Relaxed crystal structures

ScCr3As3 (P63/mmc), relaxed in r2SCAN+rVV10:
{"group": "P6_3/mmc", "cell": {"a": 4.091, "c": 16.92}, "sites": [["Sc", "2a", 0, 0, 0], ["Cr", "2c", "1/3", "2/3", 0.25], ["Cr", "4e", 0, 0, 0.1668], ["As", "2d", "1/3", "2/3", 0.75], ["As", "4f", "1/3", "2/3", 0.0952]]}

ScCr3As3 (R3m), relaxed in r2SCAN+rVV10:
{"group": "R3m", "cell": {"a": 3.916, "c": 28.033}, "sites": [["Sc", "3a", 0, 0, 0], ["Cr", "3a", 0, 0, 0.7617], ["Cr", "3a", 0, 0, 0.4828], ["Cr", "3a", 0, 0, 0.2321], ["As", "3a", 0, 0, 0.3905], ["As", "3a", 0, 0, 0.8528], ["As", "3a", 0, 0, 0.6122]]}

ScCr3As3 (P4/nmm), relaxed in r2SCAN+rVV10:
{"group": "P4/nmm", "origin": 1, "cell": {"a": 3.811, "c": 17.396}, "sites": [["As", "2c", 0, 0.5, 0.0646], ["Cr", "4f", 0, 0, 0.1578], ["As", "2c", 0, 0.5, 0.7429], ["Cr", "2c", 0, 0.5, 0.2799], ["As", "2c", 0, 0.5, 0.4235], ["Sc", "2c", 0, 0.5, 0.5798]]}

CrAs (P4/nmm), relaxed in r2SCAN+rVV10:
{"group": "P4/nmm", "origin": 1, "cell": {"a": 3.588, "c": 5.124}, "sites": [["Cr", "2c", -0.5, 0, 0.2181], ["As", "2c", 0, 0.5, 0.283]]}

ScCr3As3 (P3m1), relaxed in r2SCAN+rVV10:
{"group": "P3m1", "cell": {"a": 3.853, "c": 102.218}, "sites": [["Sc", "1b", "1/3", "2/3", 0.0154], ["Sc", "1a", 0, 0, 0.046], ["Sc", "1c", "2/3", "1/3", 0.0768], ["Sc", "1b", "1/3", "2/3", 0.1077], ["Sc", "1a", 0, 0, 0.1386], ["Sc", "1c", "2/3", "1/3", 0.1695], ["Sc", "1b", "1/3", "2/3", 0.2004], ["Sc", "1a", 0, 0, 0.2312], ["Sc", "1c", "2/3", "1/3", 0.262], ["Sc", "1b", "1/3", "2/3", 0.2926], ["Sc", "1a", 0, 0, 0.3231], ["Cr", "1a", 0, 0, 0.3528], ["Cr", "1a", 0, 0, 0.3789], ["Cr", "1a", 0, 0, 0.4049], ["Cr", "1a", 0, 0, 0.4308], ["Cr", "1a", 0, 0, 0.4568], ["Cr", "1a", 0, 0, 0.4827], ["Cr", "1a", 0, 0, 0.5087], ["Cr", "1a", 0, 0, 0.5346], ["Cr", "1a", 0, 0, 0.5606], ["Cr", "1a", 0, 0, 0.5865], ["Cr", "1a", 0, 0, 0.6125], ["Cr", "1a", 0, 0, 0.6385], ["Cr", "1a", 0, 0, 0.6644], ["Cr", "1a", 0, 0, 0.6904], ["Cr", "1a", 0, 0, 0.7163], ["Cr", "1a", 0, 0, 0.7423], ["Cr", "1a", 0, 0, 0.7683], ["Cr", "1a", 0, 0, 0.7942], ["Cr", "1a", 0, 0, 0.8202], ["Cr", "1a", 0, 0, 0.8462], ["Cr", "1a", 0, 0, 0.8722], ["Cr", "1a", 0, 0, 0.8976], ["Cr", "1b", "1/3", "2/3", 0.905], ["Cr", "1c", "2/3", "1/3", 0.9141], ["Cr", "1a", 0, 0, 0.9225], ["Cr", "1b", "1/3", "2/3", 0.9311], ["Cr", "1c", "2/3", "1/3", 0.9398], ["Cr", "1a", 0, 0, 0.9482], ["Cr", "1b", "1/3", "2/3", 0.957], ["Cr", "1c", "2/3", "1/3", 0.9655], ["Cr", "1a", 0, 0, 0.9737], ["Cr", "1b", "1/3", "2/3", 0.9833], ["Cr", "1c", "2/3", "1/3", 0.9901], ["As", "1a", 0, 0, 0], ["As", "1c", "2/3", "1/3", 0.0307], ["As", "1b", "1/3", "2/3", 0.0615], ["As", "1a", 0, 0, 0.0923], ["As", "1c", "2/3", "1/3", 0.1232], ["As", "1b", "1/3", "2/3", 0.1541], ["As", "1a", 0, 0, 0.1849], ["As", "1c", "2/3", "1/3", 0.2158], ["As", "1b", "1/3", "2/3", 0.2466], ["As", "1a", 0, 0, 0.2775], ["As", "1c", "2/3", "1/3", 0.3084], ["As", "1b", "1/3", "2/3", 0.34], ["As", "1c", "2/3", "1/3", 0.3661], ["As", "1b", "1/3", "2/3", 0.392], ["As", "1c", "2/3", "1/3", 0.4179], ["As", "1b", "1/3", "2/3", 0.4438], ["As", "1c", "2/3", "1/3", 0.4697], ["As", "1b", "1/3", "2/3", 0.4957], ["As", "1c", "2/3", "1/3", 0.5217], ["As", "1b", "1/3", "2/3", 0.5476], ["As", "1c", "2/3", "1/3", 0.5736], ["As", "1b", "1/3", "2/3", 0.5995], ["As", "1c", "2/3", "1/3", 0.6255], ["As", "1b", "1/3", "2/3", 0.6514], ["As", "1c", "2/3", "1/3", 0.6774], ["As", "1b", "1/3", "2/3", 0.7034], ["As", "1c", "2/3", "1/3", 0.7293], ["As", "1b", "1/3", "2/3", 0.7552], ["As", "1c", "2/3", "1/3", 0.7812], ["As", "1b", "1/3", "2/3", 0.8071], ["As", "1c", "2/3", "1/3", 0.8332], ["As", "1b", "1/3", "2/3", 0.8592], ["As", "1c", "2/3", "1/3", 0.8865]]}

ScCr3As3 (C2/m), relaxed in r2SCAN+rVV10:
{"group": "C2/m", "cell": {"a": 12.233, "b": 3.736, "c": 10.964, "beta": 92.02}, "sites": [["Sc", "2a", 0, 0, 0], ["Sc", "2c", 0, 0, 0.5], ["Cr", "4i", 0.2661, 0, 0.3651], ["Cr", "4i", 0.2758, 0, 0.1181], ["Cr", "4i", 0.4959, 0, 0.7528], ["As", "4i", 0.1264, 0, 0.7443], ["As", "4i", 0.3599, 0, 0.5792], ["As", "4i", 0.3598, 0, 0.91]]}

ScCr2As3 (R3m), relaxed in r2SCAN+rVV10:
{"group": "R3m", "cell": {"a": 3.766, "c": 26.054}, "sites": [["Sc", "3a", 0, 0, 0], ["Cr", "3a", 0, 0, 0.1171], ["Cr", "3a", 0, 0, 0.2226], ["As", "3a", 0, 0, 0.3987], ["As", "3a", 0, 0, 0.8363], ["As", "3a", 0, 0, 0.6058]]}

ScCr3As3 (C2/m), relaxed in r2SCAN+rVV10:
{"group": "C2/m", "cell": {"a": 13.197, "b": 3.705, "c": 29.668, "beta": 93.73}, "sites": [["Sc", "4i", 0.0284, 0, 0.1719], ["Sc", "4i", 0.2322, 0, 0.7743], ["Sc", "4i", 0.2893, 0, 0.1187], ["Cr", "2a", 0, 0, 0], ["Cr", "2c", 0, 0, 0.5], ["Cr", "4i", 0.0582, 0, 0.3412], ["Cr", "4i", 0.2022, 0, 0.5493], ["Cr", "4i", 0.3002, 0, 0.6751], ["Cr", "4i", 0.3621, 0, 0.0216], ["Cr", "4i", 0.3956, 0, 0.3635], ["Cr", "4i", 0.4065, 0, 0.5907], ["Cr", "4i", 0.4369, 0, 0.9292], ["Cr", "4i", 0.4971, 0, 0.2741], ["As", "4i", 0.0343, 0, 0.5846], ["As", "4i", 0.0762, 0, 0.9183], ["As", "4i", 0.1186, 0, 0.6956], ["As", "4i", 0.1338, 0, 0.2627], ["As", "4i", 0.176, 0, 0.0382], ["As", "4i", 0.2211, 0, 0.3921], ["As", "4i", 0.34, 0, 0.8535], ["As", "4i", 0.363, 0, 0.5055], ["As", "4i", 0.3975, 0, 0.198]]}
